Relaxed structures: Pa-3 SrN2O6(100) on Pnma NaMgF3(101)

1 cell of SrN2O6(100) on 1 of NaMgF3(101), with [001] along [010]; the film is strained by −1.4% and −1.7% in the plane and +3.6% along its normal. The learned potential PET-MAD placed the film on the substrate, for up to three pairs of terminations. DFT then relaxed up to 6 Å on each side of the interface, with the rest of the substrate held and the rest of the film rigid, and the same atoms of each slab alone.

The interface (F60Mg20N20Na20O60Sr10), relaxed in r2SCAN+rVV10:
190
Lattice="7.5526 0 0 0 7.5747 0 0 0 51.84" pbc="T T F"
F 4.102 3.557 6.837
F 7.222 3.554 6.837
Na 1.888 5.058 6.771
F 0.35 6.699 6.819
F 3.42 6.702 6.819
Na 1.885 0.769 6.86
Na 5.66 1.81 7.062
Na 5.667 5.249 7.076
F 5.663 7.38 8.189
F 0.371 1.409 8.375
F 3.401 1.411 8.374
F 1.886 3.784 8.554
Mg 3.806 7.085 8.722
Mg 7.52 7.084 8.722
Mg 0 3.311 8.755
Mg 3.774 3.314 8.754
F 5.663 2.838 9.049
F 4.177 5.206 9.111
F 7.143 5.203 9.106
F 1.887 6.854 9.17
Na 1.89 1.303 10.399
Na 1.889 5.007 10.518
F 4.15 7.51 10.627
F 7.173 7.507 10.627
F 0.379 2.99 10.669
F 3.394 2.992 10.669
Na 5.663 5.51 10.81
Na 5.663 1.622 10.933
F 5.664 3.65 12.069
F 0.381 5.314 12.181
F 3.396 5.314 12.181
F 1.888 0.111 12.309
Mg 0 3.42 12.555
Mg 3.776 3.42 12.555
Mg 0 7.207 12.555
Mg 3.776 7.207 12.555
F 5.664 6.729 12.8
F 4.157 1.526 12.928
F 7.172 1.526 12.928
F 1.888 3.19 13.041
Na 1.888 5.214 14.188
Na 1.888 1.323 14.295
F 4.157 3.854 14.435
F 7.172 3.854 14.435
F 0.381 6.895 14.46
F 3.396 6.895 14.46
Na 5.664 1.851 14.6
Na 5.664 5.536 14.706
F 5.664 7.56 15.854
F 0.381 1.649 15.967
F 3.396 1.649 15.967
F 1.888 4.021 16.095
Mg 0 3.542 16.34
Mg 3.776 3.542 16.34
Mg 0 7.33 16.34
Mg 3.776 7.33 16.34
F 5.664 3.064 16.586
F 4.157 5.435 16.714
F 7.172 5.435 16.714
F 1.888 7.1 16.826
Na 1.888 1.549 17.974
Na 1.888 5.233 18.08
F 4.157 0.19 18.22
F 7.172 0.19 18.22
F 0.381 3.23 18.245
F 3.396 3.23 18.245
Na 5.664 5.761 18.385
Na 5.664 1.871 18.492
F 5.665 3.905 19.614
F 0.377 5.55 19.8
F 3.387 5.565 19.807
F 1.891 0.377 19.88
Mg 7.54 3.645 20.14
Mg 3.789 3.658 20.128
Mg 0.012 7.46 20.133
Mg 3.767 7.468 20.161
F 5.663 6.971 20.401
F 4.173 1.774 20.512
F 7.151 1.759 20.489
F 1.891 3.428 20.589
Na 1.894 5.458 21.726
Na 1.904 1.679 22.001
F 4.265 4.057 22.015
F 0.465 7.156 22.037
F 7.072 3.975 22.051
F 3.305 7.213 22.101
Na 5.676 2.02 22.194
Na 5.71 5.74 22.286
F 5.68 0.114 23.347
F 1.897 3.95 23.354
F 0.139 1.813 23.58
F 3.61 1.913 23.633
Mg 3.759 3.846 23.872
Mg 0.023 7.473 23.892
Mg 0.064 3.719 23.95
Mg 3.811 7.573 23.985
F 7.422 5.592 24.212
F 4.118 5.697 24.268
F 5.671 3.5 24.698
F 1.902 7.552 24.787
O 2.895 3.958 25.828
O 6.713 7.542 25.834
O 4.724 0.851 25.87
O 1.006 2.877 25.89
N 5.9 0.837 26.251
N 2.181 3.014 26.262
O 6.319 1.667 27.083
O 2.686 2.233 27.094
Sr 5.13 3.915 27.134
Sr 1.346 0.036 27.207
O 7.402 5.358 27.23
O 3.603 6.116 27.289
N 0.239 4.919 28.342
N 4.015 6.568 28.386
O 7.205 3.95 28.867
O 1.21 5.459 28.916
O 5.009 6.047 28.939
O 3.429 7.531 28.925
O 1.172 1.689 29.343
O 7.149 0.207 29.407
O 4.939 2.285 29.358
O 3.356 3.764 29.442
N 0.167 1.206 29.897
N 3.923 2.75 29.91
O 3.452 2.193 30.938
O 7.273 1.723 30.95
Sr 5.091 0.099 31.133
Sr 1.307 3.884 31.131
O 6.72 5.452 31.245
O 2.754 6.035 31.26
N 6.247 5.067 32.367
N 2.472 6.584 32.355
O 6.675 4.017 32.888
O 5.37 5.725 32.939
O 1.392 6.281 32.941
O 3.23 7.417 32.891
O 6.701 0.247 33.341
O 5.373 1.932 33.306
O 1.383 2.503 33.305
O 3.247 3.618 33.347
N 6.254 1.281 33.875
N 2.469 2.795 33.886
O 6.722 1.661 35
O 2.75 2.243 34.98
Sr 1.311 0.089 35.113
Sr 5.09 3.878 35.113
O 7.422 5.51 35.24
O 3.448 6.1 35.224
N 0.157 4.964 36.34
N 3.923 6.476 36.351
O 6.941 4.133 36.876
O 1.24 5.263 36.919
O 4.814 5.822 36.91
O 3.484 7.512 36.895
O 6.942 0.353 37.329
O 1.229 1.488 37.273
O 4.826 2.054 37.307
O 3.486 3.738 37.319
N 0.15 1.187 37.863
N 3.928 2.701 37.859
O 7.424 1.731 38.963
O 3.455 2.323 38.987
Sr 5.091 0.099 39.096
Sr 1.307 3.884 39.095
O 6.72 5.452 39.208
O 2.754 6.035 39.223
N 6.237 5.001 40.269
N 2.378 6.526 40.309
O 6.777 4.023 40.827
O 5.218 5.524 40.768
O 2.97 7.514 40.786
O 1.409 6.021 40.919
O 6.784 0.265 41.334
O 5.185 1.709 41.321
O 1.408 2.263 41.392
O 2.988 3.73 41.364
N 6.169 1.194 41.889
N 2.402 2.787 41.929
Sr 1.319 0.056 43.028
O 6.537 1.616 43.011
O 2.819 2.358 43.035
Sr 5.08 3.959 42.986
O 3.295 5.896 43.248
O 6.994 5.748 43.267
N 7.505 5.213 44.315
N 3.718 6.322 44.384
O 7.116 4.089 44.658
O 3.296 7.407 44.802
O 0.818 5.847 44.931
O 4.523 5.618 45.007

The interface (F60Mg20N20Na20O60Sr10), relaxed in r2SCAN+rVV10:
190
Lattice="7.5526 0 0 0 7.5747 0 0 0 51.84" pbc="T T F"
F 5.662 3.258 6.782
F 0.256 5.093 6.983
F 3.512 5.092 6.987
F 1.887 7.318 7.034
Mg 3.846 3.244 7.37
Mg 7.48 3.244 7.368
Mg 0.026 6.947 7.417
Mg 3.748 6.947 7.416
F 5.663 6.737 7.535
F 3.969 1.305 7.647
F 7.354 1.306 7.647
F 1.887 3.022 7.584
Na 1.89 4.965 8.921
Na 1.889 1.169 9
F 4.163 3.595 9.242
F 7.162 3.594 9.241
Na 5.664 1.565 9.292
F 0.372 6.638 9.288
F 3.399 6.644 9.289
Na 5.666 5.337 9.463
F 5.664 7.333 10.656
F 0.399 1.403 10.766
F 3.374 1.404 10.769
F 1.888 3.776 10.875
Mg 3.781 3.291 11.158
Mg 7.548 3.29 11.157
Mg 0.005 7.09 11.166
Mg 3.772 7.091 11.167
F 5.665 2.791 11.392
F 4.161 5.189 11.527
F 7.162 5.187 11.525
F 1.888 6.846 11.664
Na 1.888 1.304 12.799
Na 1.888 4.988 12.905
F 4.157 7.519 13.045
F 7.172 7.519 13.045
F 0.381 2.985 13.07
F 3.396 2.985 13.07
Na 5.664 5.516 13.21
Na 5.664 1.626 13.317
F 5.664 3.65 14.464
F 0.381 5.314 14.577
F 3.396 5.314 14.577
F 1.888 0.111 14.705
Mg 0 3.42 14.95
Mg 3.776 3.42 14.95
Mg 0 7.207 14.95
Mg 3.776 7.207 14.95
F 5.664 6.729 15.196
F 4.157 1.526 15.324
F 7.172 1.526 15.324
F 1.888 3.19 15.436
Na 1.888 5.214 16.584
Na 1.888 1.323 16.691
F 4.157 3.854 16.83
F 7.172 3.854 16.83
F 0.381 6.895 16.856
F 3.396 6.895 16.856
Na 5.664 1.851 16.996
Na 5.664 5.536 17.102
F 5.664 7.56 18.25
F 0.381 1.649 18.362
F 3.396 1.649 18.362
F 1.888 4.021 18.49
Mg 0 3.542 18.736
Mg 3.776 3.542 18.736
Mg 0 7.33 18.736
Mg 3.776 7.33 18.736
F 5.664 3.064 18.981
F 4.157 5.435 19.109
F 7.172 5.435 19.109
F 1.888 7.1 19.222
Na 1.867 1.54 20.391
Na 1.888 5.234 20.475
F 4.126 0.214 20.626
F 7.188 0.18 20.633
F 0.391 3.27 20.65
F 3.414 3.195 20.672
Na 5.667 5.742 20.783
Na 5.672 1.863 20.895
F 5.651 3.879 22.095
F 3.444 5.518 22.092
F 0.424 5.596 22.177
F 1.865 0.357 22.327
Mg 0.029 3.699 22.538
Mg 3.753 7.401 22.515
Mg 3.768 3.669 22.582
Mg 7.534 7.462 22.6
F 5.65 6.992 22.727
F 7.162 1.786 22.835
F 4.155 1.759 23.017
F 1.906 3.433 23.058
Na 2.244 1.482 24.227
F 7.09 4.245 24.336
Na 1.668 5.435 24.31
Na 5.836 2.442 24.432
F 3.356 6.992 24.358
Na 5.548 5.819 24.57
F 4.149 4.016 24.658
F 0.071 7.091 24.662
O 0.501 1.94 25.546
O 1.629 3.729 26.01
N 0.842 2.833 26.368
O 3.274 1.358 26.504
N 4.459 0.991 26.595
O 4.809 7.38 26.619
O 5.368 1.886 26.676
Sr 7.45 0.066 27.174
Sr 3.814 3.986 27.177
O 6.202 5.216 27.167
O 2.163 6.114 27.234
O 0.412 2.765 27.525
N 2.594 6.594 28.312
N 6.495 4.889 28.35
O 2.006 7.56 28.837
O 5.867 3.966 28.911
O 3.602 6.093 28.862
O 7.407 5.491 28.953
O 3.619 2.234 29.218
O 5.765 0.28 29.428
O 2.128 3.791 29.419
O 7.486 1.558 29.718
N 2.691 2.766 29.862
N 6.343 1.212 30.043
O 5.758 1.789 30.993
O 2.316 2.276 30.954
Sr 3.738 0.057 31.126
Sr 7.522 3.841 31.128
O 1.598 6.063 31.24
O 5.185 5.48 31.255
N 4.903 4.932 32.35
N 1.125 6.448 32.362
O 5.661 4.099 32.886
O 3.823 5.235 32.936
O 0.248 5.79 32.934
O 1.553 7.498 32.883
O 5.678 0.322 33.343
O 3.814 1.438 33.3
O 0.252 2.009 33.301
O 1.58 3.694 33.336
N 4.9 1.146 33.881
N 1.133 2.66 33.87
O 5.181 1.697 34.975
O 1.6 2.28 34.995
Sr 7.521 0.062 35.108
Sr 3.742 3.852 35.108
O 5.878 5.416 35.219
O 2.3 6.006 35.235
N 6.354 5.039 36.346
N 2.588 6.551 36.334
O 5.915 4.003 36.89
O 7.245 5.694 36.904
O 3.671 6.252 36.914
O 1.819 7.383 36.87
O 5.917 0.202 37.315
O 7.257 1.887 37.303
O 3.66 2.453 37.268
O 1.82 3.588 37.324
N 6.359 1.239 37.854
N 2.581 2.754 37.858
O 5.885 1.618 38.982
O 2.302 2.21 38.958
Sr 3.738 0.057 39.09
Sr 7.522 3.841 39.091
O 5.185 5.48 39.218
O 1.598 6.063 39.203
N 4.808 4.989 40.304
N 1.116 6.515 40.264
O 5.401 4.001 40.781
O 0.097 5.991 40.763
O 1.656 7.492 40.822
O 3.84 5.494 40.914
O 0.064 2.231 41.316
O 1.662 3.675 41.329
O 5.418 0.211 41.359
O 3.839 1.678 41.387
N 4.833 1.153 41.924
N 1.047 2.747 41.884
O 5.25 1.582 43.03
O 1.415 2.325 43.007
Sr 3.75 3.885 43.023
Sr 7.511 7.556 42.981
O 5.726 5.62 43.243
O 1.873 5.768 43.261
N 2.384 6.302 44.31
N 6.149 5.194 44.379
O 1.994 7.426 44.654
O 5.727 4.108 44.797
O 3.249 5.669 44.925
O 6.954 5.897 45.002
